Relaxed structures: VCr2AlB4

In VCr2AlB4, one V atom in 4 was replaced by Zr or W. All runs used one cell of 32 atoms, in which the atoms and the lattice relaxed.

Zr substituting for V in VCr2AlB4 (Pmmm), 1 in 4, relaxed in r2SCAN:
{"group": "Fmmm", "cell": {"a": 5.924, "b": 11.983, "c": 16.215}, "sites": [["Al", "16m", 0, 0.1231, 0.2497], ["B", "16m", 0, 0.1254, 0.3869], ["B", "16m", 0, 0.1295, 0.1134], ["B", "32p", 0.2455, 0.1297, 0.4444], ["Cr", "16j", 0.25, 0.25, 0.1513], ["Cr", "16n", 0.2481, 0, 0.3505], ["V", "4b", 0, 0, 0.5], ["V", "8h", 0, 0.2487, 0], ["Zr", "4a", 0, 0, 0]]}

Zr substituting for V in VCr2AlB4 (Pmmm), 1 in 4, relaxed in PBEsol:
{"group": "Fmmm", "cell": {"a": 5.912, "b": 11.918, "c": 16.187}, "sites": [["Al", "16m", 0, 0.1234, 0.2497], ["B", "16m", 0, 0.1255, 0.3871], ["B", "16m", 0, 0.1293, 0.1131], ["B", "32p", 0.2457, 0.1295, 0.4445], ["Cr", "16j", 0.25, 0.25, 0.1514], ["Cr", "16n", 0.2481, 0, 0.3504], ["V", "4b", 0, 0, 0.5], ["V", "8h", 0, 0.2488, 0], ["Zr", "4a", 0, 0, 0]]}

Zr substituting for V in VCr2AlB4 (Pmmm), 1 in 4, relaxed in HISS:
{"group": "Fmmm", "cell": {"a": 5.888, "b": 11.821, "c": 16.076}, "sites": [["Al", "16m", 0, 0.1178, 0.2492], ["B", "16m", 0, 0.1249, 0.386], ["B", "16m", 0, 0.1301, 0.1143], ["B", "32p", 0.2453, 0.1311, 0.4444], ["Cr", "16j", 0.25, 0.25, 0.151], ["Cr", "16n", 0.2486, 0, 0.3522], ["V", "4b", 0, 0, 0.5], ["V", "8h", 0, 0.2484, 0], ["Zr", "4a", 0, 0, 0]]}

Zr substituting for V in VCr2AlB4 (Pmmm), 1 in 4, relaxed in HSE06:
{"group": "Fmmm", "cell": {"a": 5.905, "b": 11.871, "c": 16.16}, "sites": [["Al", "16m", 0, 0.1216, 0.2494], ["B", "16m", 0, 0.125, 0.386], ["B", "16m", 0, 0.1298, 0.1139], ["B", "32p", 0.2453, 0.1301, 0.4444], ["Cr", "16j", 0.25, 0.25, 0.1506], ["Cr", "16n", 0.2484, 0, 0.3516], ["V", "4b", 0, 0, 0.5], ["V", "8h", 0, 0.2481, 0], ["Zr", "4a", 0, 0, 0]]}

W substituting for V in VCr2AlB4 (Pmmm), 1 in 4, relaxed in r2SCAN:
{"group": "Fmmm", "cell": {"a": 5.896, "b": 11.841, "c": 16.166}, "sites": [["Al", "16m", 0, 0.1245, 0.2501], ["B", "16m", 0, 0.125, 0.3876], ["B", "16m", 0, 0.127, 0.113], ["B", "32p", 0.2475, 0.1271, 0.4451], ["Cr", "16j", 0.25, 0.25, 0.1501], ["Cr", "16n", 0.2499, 0, 0.3505], ["V", "4b", 0, 0, 0.5], ["V", "8h", 0, 0.2498, 0.5], ["W", "4a", 0, 0, 0]]}

W substituting for V in VCr2AlB4 (Pmmm), 1 in 4, relaxed in PBEsol:
{"group": "Fmmm", "cell": {"a": 5.888, "b": 11.784, "c": 16.14}, "sites": [["Al", "16m", 0, 0.1245, 0.2501], ["B", "16m", 0, 0.125, 0.3878], ["B", "16m", 0, 0.127, 0.1128], ["B", "32p", 0.2476, 0.1272, 0.4451], ["Cr", "16j", 0.25, 0.25, 0.1503], ["Cr", "16n", 0.2499, 0, 0.3504], ["V", "4b", 0, 0, 0.5], ["V", "8h", 0, 0.2497, 0.5], ["W", "4a", 0, 0, 0]]}

W substituting for V in VCr2AlB4 (Pmmm), 1 in 4, relaxed in HISS:
{"group": "Fmmm", "cell": {"a": 5.834, "b": 11.695, "c": 16.051}, "sites": [["Al", "16m", 0, 0.1224, 0.2502], ["B", "16m", 0, 0.1246, 0.3867], ["B", "16m", 0, 0.1268, 0.1139], ["B", "32p", 0.2471, 0.1276, 0.445], ["Cr", "16j", 0.25, 0.25, 0.1495], ["Cr", "16n", 0.2497, 0, 0.3514], ["V", "4b", 0, 0, 0.5], ["V", "8h", 0, 0.2497, 0.5], ["W", "4a", 0, 0, 0]]}

W substituting for V in VCr2AlB4 (Pmmm), 1 in 4, relaxed in HSE06:
{"group": "Fmmm", "cell": {"a": 5.868, "b": 11.753, "c": 16.116}, "sites": [["Al", "16m", 0, 0.1242, 0.2501], ["B", "16m", 0, 0.1249, 0.3869], ["B", "16m", 0, 0.127, 0.1137], ["B", "32p", 0.2472, 0.1274, 0.445], ["Cr", "16j", 0.25, 0.25, 0.1495], ["Cr", "16n", 0.2497, 0, 0.3512], ["V", "4b", 0, 0, 0.5], ["V", "8h", 0, 0.2496, 0.5], ["W", "4a", 0, 0, 0]]}
